Relaxed structures: R-3 NiTiO3(0001) on P-3m1 MgBr2(0001)

4 cells of NiTiO3(0001) on 7 of MgBr2(0001), with [11-20] along [5-4-10]; the film is strained by +0.8% and +0.8% in the plane and −0.4% along its normal. The learned potential PET-MAD placed the film on the substrate, for up to three pairs of terminations. DFT then relaxed up to 6 Å on each side of the interface, with the rest of the substrate held and the rest of the film rigid, and the same atoms of each slab alone.

The interface (42 Br, 21 Mg, 32 Ni, 96 O and 32 Ti atoms), relaxed in r2SCAN+rVV10:
223
Lattice="-1.9118 9.9341 0 -7.6472 -6.6227 0 0 0 48" pbc="T T F"
Br -7.645 -2.206 6.561
Br -3.822 -2.206 6.561
Br -5.733 1.105 6.561
Br -1.91 1.105 6.561
Br -7.645 4.416 6.561
Br -3.822 4.416 6.561
Br -1.91 7.728 6.561
Mg -5.735 -3.309 8.064
Mg -7.647 0.002 8.064
Mg -3.823 0.002 8.064
Mg 0 0.002 8.064
Mg -5.735 3.314 8.064
Mg -1.912 3.314 8.064
Mg -3.823 6.625 8.064
Br -7.645 -4.414 9.559
Br -5.733 -1.102 9.559
Br -1.909 -1.103 9.559
Br -7.645 2.209 9.559
Br -3.821 2.209 9.559
Br -5.733 5.52 9.559
Br -1.909 5.52 9.559
Br -7.647 -2.208 12.819
Br -3.824 -2.208 12.819
Br -5.735 1.104 12.819
Br -1.912 1.104 12.819
Br -7.647 4.415 12.819
Br -3.824 4.415 12.819
Br -1.912 7.727 12.819
Mg -5.735 -3.311 14.316
Mg -7.647 0 14.316
Mg -3.824 0 14.316
Mg 0 0 14.316
Mg -5.735 3.311 14.316
Mg -1.912 3.311 14.316
Mg -3.824 6.623 14.316
Br -7.647 -4.415 15.813
Br -5.735 -1.104 15.813
Br -1.912 -1.104 15.813
Br -7.647 2.208 15.813
Br -3.824 2.208 15.813
Br -5.735 5.519 15.813
Br -1.912 5.519 15.813
Br -7.632 -2.189 18.996
Br -3.817 -2.2 19.002
Br -5.734 1.126 19.031
Br -1.906 1.134 19.002
Br -7.626 4.443 19.031
Br -3.806 4.422 19.032
Br -1.886 7.746 19.002
Mg -5.74 -3.274 20.526
Mg -7.639 -0.007 20.523
Mg -3.81 -0.007 20.495
Mg -0.01 0.034 20.496
Mg -5.723 3.332 20.524
Mg -1.87 3.339 20.524
Mg -3.787 6.656 20.494
Br -7.633 -4.388 22.026
Br -5.728 -1.087 22.025
Br -1.898 -1.084 21.999
Br -7.658 2.235 22.006
Br -3.805 2.202 22.005
Br -1.89 5.535 22.024
Br -5.701 5.556 22.007
Ni -7.612 -2.148 24.728
Ni -3.789 1.173 24.719
Ni -8.557 2.814 24.72
Ni -4.754 6.124 24.721
O -7.041 -5.369 25.196
O -5.894 -2.703 25.174
O -3.219 -2.048 25.181
O -7.991 -0.383 25.173
O -5.109 -0.046 25.194
O -2.073 0.62 25.181
O -6.841 2.278 25.214
O -4.181 2.927 25.214
O -1.302 3.264 25.174
O -6.075 4.906 25.216
O -3.038 5.591 25.195
O -2.248 8.229 25.181
Ti -5.703 -4.36 26.006
Ti -1.876 -1.044 25.992
Ti -6.651 0.61 26.004
Ti -2.833 3.927 26.005
Ti -4.741 -1.599 26.498
Ti -0.924 1.714 26.499
Ti -5.699 3.37 26.527
Ti -1.876 6.686 26.498
O -7.211 -3.908 27.357
O -4.564 -3.272 27.363
O -6.288 -0.922 27.356
O -3.381 -0.604 27.358
O -0.742 0.039 27.358
O -8.162 1.052 27.362
O -5.516 1.687 27.376
O -2.461 2.397 27.362
O -7.249 4.052 27.377
O -4.334 4.371 27.377
O -1.688 5.008 27.356
O -3.417 7.365 27.358
Ni -7.611 -2.148 28.307
Ni -3.785 1.161 28.307
Ni -8.57 2.817 28.307
Ni -4.743 6.133 28.307
Ni -5.701 -4.355 28.767
Ni -1.876 -1.044 28.762
Ni -6.655 0.61 28.767
Ni -2.831 3.923 28.767
O -7.018 -5.589 29.696
O -6.107 -2.598 29.697
O -3.194 -2.277 29.696
O -7.974 -0.621 29.696
O -4.929 0.085 29.695
O -2.284 0.713 29.697
O -7.063 2.369 29.697
O -4.15 2.69 29.696
O -1.106 3.396 29.695
O -5.885 5.052 29.695
O -3.24 5.68 29.697
O -2.062 8.363 29.695
Ti -4.743 -1.596 30.489
Ti -0.92 1.716 30.489
Ti -5.699 3.371 30.489
Ti -1.876 6.683 30.489
Ti -7.611 -2.147 31.107
Ti -3.787 1.164 31.107
Ti -8.567 2.82 31.107
Ti -4.743 6.131 31.107
O -7.425 -3.829 31.902
O -4.381 -3.124 31.901
O -6.247 -1.148 31.901
O -3.602 -0.518 31.902
O -0.557 0.188 31.901
O -8.381 1.138 31.902
O -5.337 1.843 31.901
O -2.423 2.163 31.901
O -7.203 3.819 31.901
O -4.558 4.449 31.902
O -1.513 5.155 31.901
O -3.379 7.13 31.901
Ni -5.699 -4.356 32.837
Ni -1.876 -1.045 32.837
Ni -6.655 0.611 32.837
Ni -2.832 3.922 32.837
Ni -4.744 -1.597 33.297
Ni -0.92 1.715 33.297
Ni -5.7 3.37 33.297
Ni -1.876 6.682 33.297
O -6.841 -5.434 34.231
O -6.062 -2.829 34.233
O -3.017 -2.123 34.231
O -7.797 -0.467 34.231
O -5.152 0.161 34.233
O -2.238 0.482 34.233
O -7.018 2.138 34.233
O -3.973 2.844 34.231
O -1.328 3.473 34.233
O -6.107 5.128 34.233
O -3.194 5.449 34.233
O -2.284 8.44 34.233
Ti -7.611 -2.148 35.026
Ti -3.787 1.164 35.026
Ti -8.567 2.819 35.026
Ti -4.743 6.131 35.026
Ti -5.699 -4.355 35.644
Ti -1.876 -1.043 35.644
Ti -6.655 0.612 35.644
Ti -2.832 3.924 35.644
O -7.249 -3.675 36.438
O -4.335 -3.356 36.438
O -6.469 -1.07 36.438
O -3.425 -0.364 36.438
O -0.511 -0.044 36.438
O -8.205 1.292 36.438
O -5.291 1.611 36.438
O -2.646 2.242 36.438
O -7.425 3.897 36.438
O -4.381 4.603 36.438
O -1.467 4.923 36.438
O -3.602 7.209 36.438
Ni -4.743 -1.596 37.368
Ni -0.919 1.716 37.368
Ni -5.699 3.371 37.368
Ni -1.875 6.683 37.368
Ni -7.611 -2.148 37.901
Ni -3.787 1.164 37.901
Ni -8.567 2.819 37.901
Ni -4.743 6.131 37.901
O -7.056 -5.354 38.855
O -5.886 -2.682 38.856
O -3.232 -2.043 38.855
O -8.011 -0.387 38.855
O -5.112 -0.065 38.855
O -2.062 0.629 38.856
O -6.842 2.285 38.856
O -4.188 2.924 38.855
O -1.288 3.247 38.855
O -6.068 4.902 38.855
O -3.018 5.596 38.856
O -2.244 8.214 38.855
Ti -5.698 -4.356 39.716
Ti -1.874 -1.044 39.716
Ti -6.654 0.611 39.716
Ti -2.83 3.923 39.716
Ti -4.741 -1.596 40.229
Ti -0.918 1.715 40.229
Ti -5.697 3.371 40.229
Ti -1.874 6.682 40.229
O -7.208 -3.974 41.047
O -4.611 -3.238 41.046
O -6.229 -0.889 41.046
O -3.384 -0.663 41.047
O -0.787 0.073 41.046
O -8.164 0.993 41.047
O -5.567 1.729 41.046
O -2.405 2.422 41.046
O -7.185 4.078 41.046
O -4.34 4.304 41.047
O -1.743 5.04 41.046
O -3.361 7.389 41.046
Ni -7.61 -2.148 41.36
Ni -3.786 1.163 41.36
Ni -8.566 2.819 41.36
Ni -4.742 6.13 41.36

The strained slab of R-3 NiTiO3(0001) alone (32 Ni, 96 O and 32 Ti atoms), relaxed in r2SCAN+rVV10:
160
Lattice="-1.9118 9.9341 0 -7.6472 -6.6227 0 0 0 30.24" pbc="T T F"
Ni -7.612 -2.148 6.786
Ni -3.788 1.164 6.786
Ni -8.568 2.819 6.786
Ni -4.744 6.131 6.786
O -7.043 -5.358 7.229
O -5.897 -2.691 7.229
O -3.219 -2.047 7.229
O -7.998 -0.391 7.229
O -5.115 -0.05 7.229
O -2.073 0.621 7.229
O -6.853 2.276 7.229
O -4.175 2.92 7.229
O -1.292 3.262 7.229
O -6.071 4.917 7.229
O -3.029 5.588 7.229
O -2.248 8.229 7.229
Ti -5.7 -4.355 8.036
Ti -1.876 -1.044 8.036
Ti -6.656 0.612 8.036
Ti -2.832 3.923 8.036
Ti -4.744 -1.596 8.548
Ti -0.92 1.715 8.548
Ti -5.7 3.371 8.548
Ti -1.876 6.683 8.548
O -7.205 -3.911 9.404
O -4.561 -3.273 9.404
O -6.288 -0.916 9.404
O -3.382 -0.599 9.404
O -0.737 0.038 9.404
O -8.161 1.056 9.404
O -5.517 1.694 9.404
O -2.464 2.396 9.404
O -7.244 4.052 9.404
O -4.338 4.368 9.404
O -1.693 5.005 9.404
O -3.42 7.363 9.404
Ni -7.611 -2.148 10.356
Ni -3.787 1.163 10.356
Ni -8.566 2.819 10.356
Ni -4.743 6.13 10.356
Ni -5.699 -4.356 10.807
Ni -1.875 -1.045 10.807
Ni -6.654 0.611 10.807
Ni -2.831 3.922 10.807
O -4.928 0.084 11.749
O -1.104 3.395 11.749
O -5.884 5.051 11.749
O -2.06 8.363 11.749
O -7.016 -5.589 11.751
O -6.106 -2.599 11.751
O -3.193 -2.278 11.751
O -7.972 -0.622 11.751
O -2.282 0.713 11.751
O -7.062 2.368 11.751
O -4.149 2.689 11.751
O -3.238 5.68 11.751
Ti -4.742 -1.596 12.543
Ti -0.918 1.715 12.543
Ti -5.698 3.371 12.543
Ti -1.874 6.682 12.543
Ti -7.61 -2.148 13.161
Ti -3.786 1.164 13.161
Ti -8.566 2.819 13.161
Ti -4.742 6.131 13.161
O -7.424 -3.83 13.956
O -4.38 -3.124 13.955
O -6.245 -1.149 13.955
O -3.6 -0.518 13.956
O -0.556 0.187 13.955
O -8.38 1.137 13.956
O -5.336 1.843 13.955
O -2.422 2.163 13.955
O -7.201 3.818 13.955
O -4.556 4.449 13.956
O -1.512 5.154 13.955
O -3.378 7.13 13.955
Ni -5.698 -4.357 14.892
Ni -1.874 -1.045 14.892
Ni -6.654 0.61 14.892
Ni -2.83 3.922 14.892
Ni -4.743 -1.597 15.351
Ni -0.919 1.714 15.351
Ni -5.699 3.37 15.351
Ni -1.875 6.681 15.351
O -6.84 -5.435 16.286
O -6.06 -2.83 16.287
O -3.016 -2.123 16.286
O -7.796 -0.468 16.286
O -5.15 0.161 16.288
O -2.237 0.482 16.287
O -7.016 2.137 16.287
O -3.972 2.844 16.286
O -1.327 3.472 16.288
O -6.106 5.128 16.288
O -3.193 5.449 16.287
O -2.282 8.439 16.288
Ti -7.61 -2.148 17.08
Ti -3.786 1.163 17.08
Ti -8.566 2.819 17.08
Ti -4.742 6.13 17.08
Ti -5.698 -4.355 17.698
Ti -1.874 -1.044 17.698
Ti -6.654 0.612 17.698
Ti -2.83 3.923 17.698
O -7.247 -3.676 18.492
O -4.334 -3.356 18.492
O -6.468 -1.07 18.492
O -3.424 -0.365 18.492
O -0.51 -0.045 18.492
O -8.203 1.291 18.492
O -5.29 1.611 18.492
O -2.644 2.241 18.492
O -7.424 3.897 18.492
O -4.38 4.602 18.492
O -1.466 4.922 18.492
O -3.6 7.208 18.492
Ni -4.742 -1.596 19.422
Ni -0.918 1.715 19.422
Ni -5.697 3.371 19.422
Ni -1.874 6.682 19.422
Ni -7.609 -2.148 19.955
Ni -3.786 1.163 19.955
Ni -8.565 2.819 19.955
Ni -4.742 6.13 19.955
O -7.054 -5.355 20.909
O -5.884 -2.683 20.91
O -3.231 -2.044 20.909
O -8.01 -0.388 20.909
O -5.11 -0.065 20.909
O -2.061 0.629 20.91
O -6.84 2.284 20.91
O -4.186 2.923 20.909
O -1.287 3.246 20.909
O -6.066 4.902 20.909
O -3.017 5.596 20.91
O -2.243 8.213 20.909
Ti -5.697 -4.356 21.77
Ti -1.873 -1.045 21.77
Ti -6.653 0.611 21.77
Ti -2.829 3.922 21.77
Ti -4.74 -1.597 22.283
Ti -0.916 1.714 22.283
Ti -5.696 3.37 22.283
Ti -1.872 6.681 22.283
O -7.207 -3.975 23.101
O -4.609 -3.239 23.1
O -6.228 -0.89 23.1
O -3.383 -0.664 23.101
O -0.786 0.073 23.1
O -8.162 0.992 23.101
O -5.565 1.728 23.1
O -2.404 2.422 23.1
O -7.184 4.077 23.1
O -4.339 4.303 23.101
O -1.742 5.04 23.1
O -3.36 7.389 23.1
Ni -7.608 -2.149 23.414
Ni -3.784 1.163 23.414
Ni -8.564 2.818 23.414
Ni -4.74 6.13 23.414
